Relaxed structures: I-43d Bi4Si3O12(110) on P42/nmc HfO2(100)

1 cell of Bi4Si3O12(110) on 4 of HfO2(100), with [1-1-1] along [021]; the film is strained by +0.6% and −1.5% in the plane and +0.5% along its normal. The learned potential PET-MAD placed the film on the substrate, for up to three pairs of terminations. DFT then relaxed up to 6 Å on each side of the interface, with the rest of the substrate held and the rest of the film rigid, and the same atoms of each slab alone.

The interface (20 Bi, 44 Hf, 148 O and 15 Si atoms), relaxed in r2SCAN+rVV10:
227
Lattice="7.1284 5.1523 0 -7.1284 5.1523 0 0 0 51.2" pbc="T T F"
O -5.346 6.063 6.732
O -1.782 6.063 6.732
O 1.782 6.063 6.732
O 5.346 6.063 6.732
O -1.783 3.343 6.797
O 1.781 3.343 6.797
O -1.783 8.495 6.797
O 1.781 8.495 6.797
Hf -0.001 2.046 7.072
Hf -3.565 7.199 7.072
Hf -0.001 7.199 7.072
Hf 3.564 7.199 7.072
Hf -5.346 4.676 8.336
Hf -1.782 4.676 8.336
Hf 1.782 4.676 8.336
Hf 5.347 4.676 8.336
O 0.001 0.693 8.584
O -3.565 3.313 8.63
O -0.001 3.313 8.63
O 3.563 3.313 8.63
O -3.563 5.846 8.584
O 0.001 5.846 8.584
O 3.565 5.846 8.584
O -0.001 8.465 8.63
O -5.348 4.135 10.397
O -1.784 4.135 10.397
O 1.78 4.135 10.397
O 5.345 4.135 10.397
O -1.782 1.568 10.553
O 1.783 1.568 10.553
Hf 0.002 2.522 10.563
O -1.782 6.72 10.553
O 1.783 6.72 10.553
Hf -3.562 7.675 10.563
Hf 0.002 7.675 10.563
Hf 3.566 7.675 10.563
O 0 1.038 12.236
O -3.564 3.615 12.236
O 0 3.615 12.236
O 3.564 3.615 12.236
Hf -5.346 5.152 12.236
Hf -1.782 5.152 12.236
Hf 1.782 5.152 12.236
Hf 5.346 5.152 12.236
O -3.564 6.191 12.236
O 0 6.191 12.236
O 3.564 6.191 12.236
O 0 8.767 12.236
O -1.782 1.538 14.018
O 1.782 1.538 14.018
Hf -3.564 2.576 14.018
Hf 0 2.576 14.018
Hf 3.564 2.576 14.018
O -5.346 4.114 14.018
O -1.782 4.114 14.018
O 1.782 4.114 14.018
O 5.346 4.114 14.018
O -1.782 6.69 14.018
O 1.782 6.69 14.018
Hf 0 7.729 14.018
O 0 1.038 15.8
O -3.564 3.615 15.8
O 0 3.615 15.8
O 3.564 3.615 15.8
Hf -5.346 5.152 15.8
Hf -1.782 5.152 15.8
Hf 1.782 5.152 15.8
Hf 5.346 5.152 15.8
O -3.564 6.191 15.8
O 0 6.191 15.8
O 3.564 6.191 15.8
O 0 8.767 15.8
O -1.782 1.538 17.582
O 1.782 1.538 17.582
Hf -3.564 2.576 17.582
Hf 0 2.576 17.582
Hf 3.564 2.576 17.582
O -5.346 4.114 17.582
O -1.782 4.114 17.582
O 1.782 4.114 17.582
O 5.346 4.114 17.582
O -1.782 6.69 17.582
O 1.782 6.69 17.582
Hf 0 7.729 17.582
O 0 1.038 19.364
O -3.564 3.615 19.364
O 0 3.615 19.364
O 3.564 3.615 19.364
Hf -5.346 5.152 19.364
Hf -1.782 5.152 19.364
Hf 1.782 5.152 19.364
Hf 5.346 5.152 19.364
O -3.564 6.191 19.364
O 0 6.191 19.364
O 3.564 6.191 19.364
O 0 8.767 19.364
O 1.791 6.723 20.938
O -1.787 6.801 20.967
Hf 0.02 2.633 21.102
Hf 0.039 7.643 21.062
Hf 3.538 7.651 21.1
Hf 3.587 2.625 21.159
O -5.392 4.095 21.181
O 1.829 4.149 21.222
O -1.562 4.213 21.186
O 5.025 4.254 21.154
O 1.791 1.525 21.267
O -1.738 1.582 21.25
O -3.362 3.637 22.838
O -0.504 8.546 22.814
Hf -5.165 5.181 22.932
O 3.405 6.169 22.889
O 0.151 3.473 22.987
Hf 5.258 5.005 23.017
O 0.138 6.073 22.961
O -3.332 6.152 22.98
O -0.022 0.805 23.15
O 3.491 3.531 23.203
Hf -1.636 4.894 23.185
Hf 1.801 4.864 23.34
O 1.692 8.733 24.113
Hf 0.037 7.57 24.487
Hf 3.534 7.654 24.504
Hf 0.039 2.247 24.648
O -1.663 3.575 24.742
O -5.191 6.391 24.678
O 5.092 6.256 24.794
Hf -3.42 7.339 24.818
O -1.649 6.294 24.871
O -1.761 8.847 24.875
O 1.833 6.368 24.996
O 1.506 3.741 25.128
O -3.928 3.523 26.315
O 0.331 8.498 26.45
O -0.136 1.492 26.59
Bi 5.536 4.899 26.571
O -3.452 7.412 26.987
Bi 1.112 5.034 27.159
Si 1.798 8.525 27.156
Si -0.441 2.167 28.044
O 1.989 7.132 28.026
O -1.94 2.822 28.087
O 3.059 4.583 28.105
O -5.199 4.656 28.14
Bi -2.95 4.765 28.129
O 0.776 3.17 28.302
Si 3.809 3.097 28.391
O -1.75 8.695 28.518
O -0.406 5.54 28.931
O -0.479 1 29.18
Bi 3.496 6.573 29.586
O -3.682 7.542 29.824
Bi 0.009 9.197 29.754
O -3.689 3.631 30.116
Si 0.077 5.801 30.441
O 1.682 6.153 30.643
Bi 1.08 2.397 30.744
O -5.579 5.37 31.011
O -0.663 7.146 31.019
O 5.674 4.573 31.258
Si -4.252 4.515 31.387
O -0.146 4.526 31.448
O -3.008 5.439 31.823
Bi -2.495 7.56 32.028
O -0.565 1.891 32.11
O 4.041 6.432 32.067
Si 5.523 5.807 32.302
O 2.183 2.615 32.615
O -4.706 3.628 32.679
Bi -1.364 4.084 33.208
Bi 2.2 6.661 33.203
O -1.14 6.205 33.729
O 5.75 5.192 33.796
Si 1.957 3.23 34.109
O 0.475 3.854 34.345
O 2.997 4.466 34.301
Bi -6.06 4.983 34.382
O 0.556 8.014 34.589
O 3.53 7.172 34.868
Si -0.72 7.104 35.024
O 2.159 2.017 35.181
O -1.996 8.015 35.46
O -1.918 3.85 35.707
O -4.444 4.469 35.75
Bi 4.617 4.981 35.664
Si -3.401 3.233 35.941
O -0.06 0.044 36.249
O -0.294 6.202 36.315
Bi -0.074 4.081 36.838
Bi -3.641 6.655 36.846
O -3.624 2.619 37.435
O 3.272 3.626 37.368
Si 0.163 0.656 37.744
O -0.877 1.894 37.937
O 1.647 1.274 37.978
Bi 1.053 7.558 38.019
O 1.569 5.439 38.221
O -1.402 4.593 38.505
Si 2.833 4.54 38.646
O 0.022 9.726 38.781
O 4.11 5.462 39.035
Bi -2.473 2.424 39.316
O -3.076 6.446 39.344
O -0.511 6.978 39.396
Si -1.603 5.799 39.586
O 2.176 7.867 39.853
O 2.467 3.68 40.024
Bi -1.502 9.196 40.268
Bi -4.978 6.56 40.53
O -1.143 0.97 40.849
O -1.453 5.186 41.099
Si 1.837 8.16 41.42
O 0.294 8.719 41.657
O 0.582 2.623 41.758
O -4.359 4.335 41.791
Bi 1.351 4.798 41.77
Si -0.749 1.788 42.228
O -3.619 6.957 42.21
O 2.076 6.863 42.323
O 4.915 4.103 42.429
O -1.943 2.807 42.593
Bi -2.595 4.793 42.827
Si 3.803 3.106 43.181
O 2.469 4.008 43.331
O -0.365 0.812 43.469
Bi -0.537 9.052 43.734
O -2.411 7.843 44.441

The strained slab of I-43d Bi4Si3O12(110) alone (20 Bi, 60 O and 15 Si atoms), relaxed in r2SCAN+rVV10:
95
Lattice="7.1284 5.1523 0 -7.1284 5.1523 0 0 0 32" pbc="T T F"
O 0.99 7.875 6.599
Bi -0.877 9.087 7.301
O -1.019 0.852 7.55
O -3.893 4.046 7.695
Si 1.907 8.291 7.854
Bi 1.175 4.802 8.197
O 0.565 2.813 8.506
O 0.801 9.287 8.611
O -3.463 6.899 8.665
Si -0.668 1.817 8.81
O 2.203 6.982 8.815
O -1.999 2.673 9.242
O 2.936 4.354 9.243
Bi -2.79 4.818 9.277
O -1.713 8.757 9.374
Si 3.875 3.027 9.598
O -0.002 5.25 9.884
O -0.335 0.979 10.192
Bi 3.548 6.579 10.497
Bi 0.062 9.213 10.763
O -3.915 3.684 11.006
O 3.535 2.704 11.159
Si 0.166 5.806 11.42
O -0.907 6.993 11.649
Bi 1.039 2.433 11.712
O 1.654 6.42 11.664
O -5.546 5.476 11.994
O 5.665 4.582 12.245
Si -4.268 4.555 12.378
O -0.056 4.566 12.462
O -3.001 5.454 12.8
O 4.048 6.448 13.044
Bi -2.488 7.575 13.005
O -0.558 1.906 13.087
Si 5.529 5.822 13.279
O 2.19 2.63 13.592
O -4.699 3.644 13.656
Bi -1.357 4.099 14.185
Bi 2.207 6.676 14.18
O -1.133 6.22 14.707
O 5.757 5.208 14.773
Si 1.964 3.245 15.086
O 0.482 3.87 15.322
O 3.004 4.482 15.278
Bi -6.053 4.998 15.359
O 0.563 8.03 15.566
O 3.537 7.188 15.845
Si -0.713 7.119 16.001
O 2.166 2.032 16.158
O -1.989 8.03 16.437
Bi 4.623 4.996 16.641
O -1.911 3.865 16.684
O -4.437 4.484 16.727
Si -3.395 3.248 16.918
O -0.053 0.06 17.226
O -0.287 6.217 17.293
Bi -0.067 4.096 17.815
Bi -3.634 6.671 17.823
O 3.279 3.641 18.346
O -3.618 2.635 18.412
Si 0.169 0.671 18.721
O -0.87 1.91 18.915
O 1.653 1.289 18.955
Bi 1.059 7.574 18.996
O 1.576 5.454 19.198
O -1.395 4.608 19.482
Si 2.84 4.555 19.623
O 0.029 9.741 19.758
O 4.117 5.478 20.013
Bi -2.466 2.44 20.293
O -3.07 6.462 20.321
O -0.505 6.993 20.373
Si -1.597 5.815 20.563
O 2.183 7.882 20.83
O 2.473 3.695 21.001
Bi -1.495 9.211 21.245
Bi -4.971 6.576 21.507
O -1.136 0.986 21.826
O -1.447 5.202 22.076
Si 1.844 8.176 22.397
O 0.301 8.735 22.634
O 0.589 2.639 22.735
Bi 1.358 4.814 22.747
O -4.352 4.35 22.768
Si -0.742 1.804 23.206
O -3.612 6.972 23.188
O 2.083 6.879 23.3
O 4.922 4.119 23.406
O -1.936 2.822 23.57
Bi -2.588 4.808 23.804
Si 3.809 3.122 24.158
O 2.476 4.024 24.308
O -0.359 0.828 24.446
Bi -0.531 9.068 24.711
O -2.404 7.859 25.418
